Relaxed point defects in BaMgSi (P4/nmm)

Each is one defect in a periodic cell, named by the atoms that it adds and removes. Nearby atoms may have rearranged, and its site needn't be the most stable one. Unless it was free, the lattice is the bulk crystal's, which may come from another functional.

One Ba vacancy (Ba15Mg16Si16), relaxed in r2SCAN:
47
Lattice="0 -9.3018 7.8698 -9.3018 0 7.8698 -18.6036 -18.6036 15.7396" pbc="T T T"
Ba -3.488 -3.488 5.197
Si -5.751 -5.751 6.316
Mg -5.909 -8.139 7.728
Mg -8.139 -5.909 7.728
Mg -1.166 -8.139 7.843
Mg -8.139 -1.166 7.843
Si -8.139 -8.139 9.454
Si -3.473 -8.139 9.46
Si -8.139 -3.473 9.46
Ba -10.449 -10.449 10.471
Ba -5.829 -10.449 10.471
Ba -10.449 -5.829 10.471
Ba -12.79 -12.79 13.066
Ba -8.139 -12.803 13.084
Ba -12.803 -8.139 13.084
Ba -8.139 -8.139 13.091
Si -15.114 -15.114 14.124
Si -10.466 -10.466 14.124
Si -10.527 -15.053 14.186
Si -15.053 -10.527 14.186
Mg -10.369 -17.441 15.598
Mg -17.441 -10.369 15.598
Mg -15.113 -17.441 15.712
Mg -17.441 -15.113 15.712
Mg -12.817 -15.105 15.765
Mg -15.105 -12.817 15.765
Mg -10.475 -12.763 15.765
Mg -12.763 -10.475 15.765
Si -17.441 -17.441 17.191
Si -12.805 -17.441 17.329
Si -17.441 -12.805 17.329
Si -12.79 -12.79 17.381
Ba -19.66 -19.66 18.502
Ba -15.222 -19.66 18.502
Ba -19.66 -15.222 18.502
Ba -15.222 -15.222 18.502
Ba -17.441 -22.079 20.954
Ba -22.079 -17.441 20.954
Si -19.768 -24.415 21.994
Si -24.415 -19.768 21.994
Si -19.829 -19.829 22.056
Mg -22.065 -24.407 23.635
Mg -24.407 -22.065 23.635
Mg -19.777 -22.119 23.635
Mg -22.119 -19.777 23.635
Si -22.092 -22.092 25.25
Ba -24.433 -24.433 26.211

One Mg vacancy (Ba16Mg15Si16), relaxed in r2SCAN:
47
Lattice="0 -9.3018 7.8698 -9.3018 0 7.8698 -18.6036 -18.6036 15.7396" pbc="T T T"
Ba -3.507 -3.521 5.183
Si -5.814 -5.856 6.254
Mg -5.814 -8.139 7.87
Mg -1.21 -8.139 7.889
Mg -8.131 -5.822 7.87
Mg -3.497 -5.822 7.87
Mg -5.814 -3.536 7.851
Mg -8.165 -1.189 7.87
Si -8.097 -8.139 9.486
Si -3.53 -8.139 9.486
Si -8.136 -3.496 9.46
Ba -5.814 -10.48 10.554
Ba -10.432 -10.445 10.557
Ba -10.432 -5.833 10.557
Ba -12.809 -12.757 13.053
Ba -8.12 -12.823 13.053
Ba -12.775 -8.139 13.056
Ba -7.992 -8.139 13.3
Si -10.457 -15.119 14.15
Si -15.115 -14.961 14.137
Si -10.472 -10.461 14.15
Si -15.115 -10.422 14.123
Mg -17.467 -15.089 15.74
Mg -12.764 -15.089 15.74
Mg -10.465 -12.79 15.74
Mg -15.115 -12.743 15.72
Mg -17.432 -10.456 15.74
Mg -12.798 -10.456 15.74
Mg -10.417 -17.441 15.759
Si -17.595 -17.441 17.343
Si -12.636 -17.441 17.343
Si -17.438 -12.782 17.329
Si -12.793 -12.782 17.329
Ba -15.115 -19.62 18.179
Ba -15.115 -15.262 18.179
Ba -19.799 -19.747 18.427
Ba -19.799 -15.135 18.427
Ba -17.422 -22.059 20.922
Ba -17.456 -17.441 20.926
Ba -22.238 -17.441 21.17
Si -19.774 -24.421 22.019
Si -24.417 -19.92 22.006
Si -19.758 -19.763 22.019
Mg -19.766 -22.092 23.609
Mg -22.066 -19.792 23.609
Si -22.095 -22.1 25.199
Ba -24.417 -24.402 26.293

One Si vacancy (Ba16Mg16Si15), relaxed in r2SCAN:
47
Lattice="0 -9.3018 7.8698 -9.3018 0 7.8698 -18.6036 -18.6036 15.7396" pbc="T T T"
Ba -3.488 -3.488 5.225
Si -5.82 -5.82 6.282
Mg -1.223 -8.139 7.817
Mg -8.139 -1.223 7.817
Mg -5.812 -8.139 7.868
Mg -8.139 -5.812 7.868
Mg -3.499 -5.823 7.869
Mg -5.823 -3.499 7.869
Si -8.139 -8.139 9.451
Si -3.443 -8.139 9.472
Si -8.139 -3.443 9.472
Ba -10.459 -10.459 10.552
Ba -5.819 -10.459 10.552
Ba -10.459 -5.819 10.552
Ba -8.139 -12.826 13.038
Ba -12.826 -8.139 13.038
Ba -12.79 -12.79 13.095
Ba -8.139 -8.139 13.051
Si -15.124 -15.124 14.169
Si -10.458 -15.122 14.151
Si -15.122 -10.458 14.151
Si -10.456 -10.456 14.169
Mg -15.055 -17.441 15.687
Mg -10.466 -17.441 15.738
Mg -17.441 -15.055 15.687
Mg -12.779 -15.125 15.739
Mg -15.125 -12.779 15.739
Mg -10.455 -12.801 15.739
Mg -17.441 -10.466 15.738
Mg -12.801 -10.455 15.739
Si -12.835 -17.441 17.342
Si -17.441 -12.835 17.342
Si -12.79 -12.79 17.338
Ba -19.852 -19.852 18.413
Ba -15.029 -19.852 18.413
Ba -19.852 -15.029 18.413
Ba -15.029 -15.029 18.413
Ba -17.441 -22.056 20.908
Ba -22.056 -17.441 20.908
Ba -17.441 -17.441 20.958
Si -19.758 -24.426 22.039
Si -24.426 -19.758 22.039
Si -19.76 -19.76 22.021
Mg -19.757 -22.081 23.609
Mg -22.081 -19.757 23.609
Si -22.092 -22.092 25.208
Ba -24.423 -24.423 26.292
